Relaxed structures from a DFT study of atomic O adsorbed on bare Ru(10-10)

They can include metastable forms and reference structures, such as a clean host or a free molecule. Learned potentials proposed many of the starting structures, and made any amorphous part.

A slab (ORu64), relaxed in r2SCAN+rVV10 with the first 32 atoms held:
65
Lattice="10.788 0 0 -5.394 8.5036 0 0 0 25" pbc="T T F"
Ru 0 1.063 5
Ru 2.697 1.063 5
Ru 5.394 1.063 5
Ru 8.091 1.063 5
Ru -2.697 5.315 5
Ru 0 5.315 5
Ru 2.697 5.315 5
Ru 5.394 5.315 5
Ru -1.349 3.189 5.779
Ru 1.349 3.189 5.779
Ru 4.045 3.189 5.779
Ru 6.743 3.189 5.779
Ru -4.045 7.441 5.779
Ru -1.349 7.441 5.779
Ru 1.349 7.441 5.779
Ru 4.045 7.441 5.779
Ru 1.349 1.063 7.336
Ru 4.045 1.063 7.336
Ru 6.743 1.063 7.336
Ru 9.44 1.063 7.336
Ru -1.349 5.315 7.336
Ru 1.349 5.315 7.336
Ru 4.045 5.315 7.336
Ru 6.743 5.315 7.336
Ru 0 3.189 8.114
Ru 2.697 3.189 8.114
Ru 5.394 3.189 8.114
Ru 8.091 3.189 8.114
Ru -2.697 7.441 8.114
Ru 0 7.441 8.114
Ru 2.697 7.441 8.114
Ru 5.394 7.441 8.114
Ru 0.005 1.062 9.7
Ru 2.693 1.062 9.7
Ru 5.393 1.056 9.699
Ru 8.092 1.056 9.699
Ru -2.701 5.317 9.7
Ru -0.001 5.322 9.699
Ru 2.698 5.322 9.699
Ru 5.399 5.316 9.699
Ru 1.349 7.441 10.448
Ru -1.348 3.189 10.474
Ru 1.349 3.186 10.47
Ru 4.046 3.189 10.474
Ru 6.743 3.192 10.47
Ru -4.045 7.441 10.468
Ru -1.359 7.441 10.45
Ru 4.056 7.441 10.45
Ru 1.349 1.04 12.017
Ru 4.055 1.033 12.015
Ru 9.43 1.033 12.015
Ru 6.743 1.078 11.983
Ru -1.339 5.345 12.015
Ru 1.349 5.3 11.983
Ru 4.036 5.345 12.015
Ru 6.743 5.338 12.017
Ru -0.004 3.196 12.666
Ru 2.701 3.196 12.666
Ru 5.39 3.182 12.666
Ru 8.095 3.182 12.666
Ru -2.663 7.441 12.706
Ru 5.361 7.441 12.707
Ru -0.057 7.441 12.843
Ru 2.754 7.441 12.844
O 1.349 7.441 14.103

A slab (ORu64), relaxed in rev-vdW-DF2 with the first 32 atoms held:
65
Lattice="10.8452 0 0 -5.4226 8.5487 0 0 0 25.1325" pbc="T T F"
Ru 0 1.069 5.027
Ru 2.711 1.069 5.027
Ru 5.423 1.069 5.027
Ru 8.134 1.069 5.027
Ru -2.711 5.343 5.027
Ru 0 5.343 5.027
Ru 2.711 5.343 5.027
Ru 5.423 5.343 5.027
Ru -1.356 3.206 5.81
Ru 1.356 3.206 5.81
Ru 4.066 3.206 5.81
Ru 6.779 3.206 5.81
Ru -4.066 7.48 5.81
Ru -1.356 7.48 5.81
Ru 1.356 7.48 5.81
Ru 4.066 7.48 5.81
Ru 1.356 1.069 7.375
Ru 4.066 1.069 7.375
Ru 6.779 1.069 7.375
Ru 9.49 1.069 7.375
Ru -1.356 5.343 7.375
Ru 1.356 5.343 7.375
Ru 4.066 5.343 7.375
Ru 6.779 5.343 7.375
Ru 0 3.206 8.157
Ru 2.711 3.206 8.157
Ru 5.423 3.206 8.157
Ru 8.134 3.206 8.157
Ru -2.711 7.48 8.157
Ru 0 7.48 8.157
Ru 2.711 7.48 8.157
Ru 5.423 7.48 8.157
Ru 0.003 1.066 9.739
Ru 8.131 1.066 9.739
Ru 2.709 5.341 9.747
Ru 5.425 5.341 9.746
Ru 2.714 1.072 9.752
Ru 5.42 1.072 9.752
Ru -2.707 5.339 9.758
Ru -0.003 5.339 9.758
Ru -1.356 3.195 10.491
Ru 1.353 3.205 10.524
Ru 4.066 3.207 10.525
Ru 6.781 3.205 10.524
Ru -4.063 7.486 10.518
Ru -1.355 7.464 10.538
Ru 1.351 7.486 10.518
Ru 4.067 7.474 10.51
Ru 1.365 1.081 12.074
Ru 4.067 1.069 12.076
Ru 6.769 1.082 12.073
Ru 9.49 1.052 12.052
Ru -1.355 5.333 12.091
Ru 4.067 5.345 12.078
Ru 1.385 5.358 12.07
Ru 6.749 5.358 12.07
Ru 2.716 7.498 12.747
Ru 5.419 7.498 12.747
Ru -0.005 3.179 12.804
Ru 2.705 3.211 12.756
Ru 5.429 3.21 12.756
Ru 8.138 3.18 12.802
Ru -2.732 7.478 12.756
Ru 0.021 7.478 12.756
O -1.355 4.271 13.827

A slab (ORu64), relaxed in vdW-DF2 with the first 32 atoms held:
65
Lattice="11.1785 0 0 -5.5893 8.8114 0 0 0 25.905" pbc="T T F"
Ru 0 1.101 5.181
Ru 2.795 1.101 5.181
Ru 5.589 1.101 5.181
Ru 8.384 1.101 5.181
Ru -2.795 5.507 5.181
Ru 0 5.507 5.181
Ru 2.795 5.507 5.181
Ru 5.589 5.507 5.181
Ru -1.398 3.304 5.988
Ru 1.398 3.304 5.988
Ru 4.191 3.304 5.988
Ru 6.987 3.304 5.988
Ru -4.191 7.71 5.988
Ru -1.398 7.71 5.988
Ru 1.398 7.71 5.988
Ru 4.191 7.71 5.988
Ru 1.398 1.101 7.602
Ru 4.191 1.101 7.602
Ru 6.987 1.101 7.602
Ru 9.782 1.101 7.602
Ru -1.398 5.507 7.602
Ru 1.398 5.507 7.602
Ru 4.191 5.507 7.602
Ru 6.987 5.507 7.602
Ru 0 3.304 8.408
Ru 2.795 3.304 8.408
Ru 5.589 3.304 8.408
Ru 8.384 3.304 8.408
Ru -2.795 7.71 8.408
Ru 0 7.71 8.408
Ru 2.795 7.71 8.408
Ru 5.589 7.71 8.408
Ru 0 1.101 10.043
Ru 8.384 1.101 10.043
Ru 2.797 5.506 10.046
Ru 5.587 5.506 10.045
Ru 2.802 1.104 10.051
Ru 5.582 1.104 10.051
Ru -2.786 5.501 10.065
Ru -0.008 5.501 10.065
Ru -1.398 3.29 10.801
Ru 1.393 3.301 10.847
Ru 4.191 3.302 10.837
Ru 6.991 3.301 10.847
Ru -4.187 7.713 10.831
Ru 1.392 7.713 10.831
Ru 4.192 7.708 10.833
Ru -1.397 7.686 10.863
Ru 9.782 1.086 12.438
Ru 1.438 5.54 12.447
Ru 6.946 5.54 12.447
Ru 1.403 1.111 12.458
Ru 4.192 1.104 12.452
Ru 6.981 1.112 12.457
Ru -1.397 5.487 12.481
Ru 4.192 5.49 12.457
Ru 2.757 3.305 13.145
Ru 5.627 3.304 13.145
Ru -2.814 7.707 13.145
Ru 0.019 7.707 13.145
Ru 2.799 7.727 13.137
Ru 5.585 7.727 13.137
Ru 0.132 3.289 13.223
Ru 8.251 3.29 13.22
O -1.397 4.211 14.177

A slab (ORu64), relaxed in RPBE with the first 32 atoms held:
65
Lattice="10.939 0 0 -5.4695 8.6226 0 0 0 25.35" pbc="T T F"
Ru 0 1.078 5.07
Ru 2.735 1.078 5.07
Ru 5.47 1.078 5.07
Ru 8.204 1.078 5.07
Ru -2.735 5.389 5.07
Ru 0 5.389 5.07
Ru 2.735 5.389 5.07
Ru 5.47 5.389 5.07
Ru -1.368 3.234 5.86
Ru 1.368 3.234 5.86
Ru 4.102 3.234 5.86
Ru 6.837 3.234 5.86
Ru -4.102 7.545 5.86
Ru -1.368 7.545 5.86
Ru 1.368 7.545 5.86
Ru 4.102 7.545 5.86
Ru 1.368 1.078 7.439
Ru 4.102 1.078 7.439
Ru 6.837 1.078 7.439
Ru 9.572 1.078 7.439
Ru -1.368 5.389 7.439
Ru 1.368 5.389 7.439
Ru 4.102 5.389 7.439
Ru 6.837 5.389 7.439
Ru 0 3.234 8.228
Ru 2.735 3.234 8.228
Ru 5.47 3.234 8.228
Ru 8.204 3.234 8.228
Ru -2.735 7.545 8.228
Ru 0 7.545 8.228
Ru 2.735 7.545 8.228
Ru 5.47 7.545 8.228
Ru 0.003 1.075 9.824
Ru 2.738 1.081 9.839
Ru 5.466 1.081 9.839
Ru 8.201 1.075 9.824
Ru -2.731 5.384 9.845
Ru -0.003 5.384 9.845
Ru 2.732 5.387 9.834
Ru 5.472 5.387 9.833
Ru -1.368 3.222 10.584
Ru 1.366 3.232 10.617
Ru 4.102 3.234 10.618
Ru 6.839 3.232 10.617
Ru -1.367 7.525 10.634
Ru 4.103 7.539 10.602
Ru -4.097 7.551 10.613
Ru 1.362 7.551 10.613
Ru 1.377 1.093 12.179
Ru 4.103 1.078 12.182
Ru 6.827 1.094 12.178
Ru 9.572 1.061 12.156
Ru -1.367 5.375 12.202
Ru 1.399 5.404 12.174
Ru 4.103 5.393 12.183
Ru 6.805 5.404 12.174
Ru -0.015 3.204 12.913
Ru 2.732 3.239 12.863
Ru 5.472 3.238 12.863
Ru 8.218 3.205 12.911
Ru -2.757 7.542 12.861
Ru 0.023 7.542 12.861
Ru 2.739 7.564 12.852
Ru 5.466 7.564 12.852
O -1.367 4.3 13.959
